Relaxed structures: Pd5In3 with Pt on 6 of 20 Pd sites

The cell and atoms relaxed within their starting symmetry. The learned potential PET-MAD chose the sites of any additives.

The crystal (In6Pd7Pt3), relaxed in r2SCAN:
{"group": "Pm", "cell": {"a": 5.668, "b": 4.234, "c": 11.188, "beta": 90.15}, "sites": [["In", "1a", 0.5003, 0, 0.9986], ["In", "1a", 0.9989, 0, 0.501], ["In", "1b", 0.1835, 0.5, 0.8578], ["In", "1b", 0.3171, 0.5, 0.357], ["In", "1b", 0.6814, 0.5, 0.6423], ["In", "1b", 0.8172, 0.5, 0.143], ["Pd", "1a", 0.0634, 0, 0.2573], ["Pd", "1a", 0.4951, 0, 0.498], ["Pd", "1a", 0.5632, 0, 0.243], ["Pd", "1a", 0.939, 0, 0.7444], ["Pd", "1a", 0.9968, 0, 0.0025], ["Pd", "1b", 0.2028, 0.5, 0.6101], ["Pd", "1b", 0.7067, 0.5, 0.8895], ["Pt", "1a", 0.4387, 0, 0.7553], ["Pt", "1b", 0.298, 0.5, 0.1093], ["Pt", "1b", 0.7979, 0.5, 0.3908]]}
